Relaxed surfaces of Ir3GeTe (P4/nmm)

Miller indices refer to the conventional cell with roughly a = 4.0 Å, c = 12.0 Å. A slab's termination, or an adsorbate's site, needn't be the most stable one. Unless it was free, the lattice is the bulk crystal's, which may come from another functional.

A (001) slab (2 Ge, 6 Ir and 2 Te atoms), relaxed in r2SCAN+rVV10:
10
Lattice="4.0278 0 0 0 4.0278 0 0 0 23.3613" pbc="T T F"
Te 3.021 3.021 7.158
Ir 3.021 1.007 8.777
Ir 1.007 3.021 8.777
Ge 1.007 1.007 10.24
Ir 3.021 1.007 11.681
Ir 1.007 3.021 11.681
Ge 3.021 3.021 13.121
Ir 3.021 1.007 14.584
Ir 1.007 3.021 14.584
Te 1.007 1.007 16.203
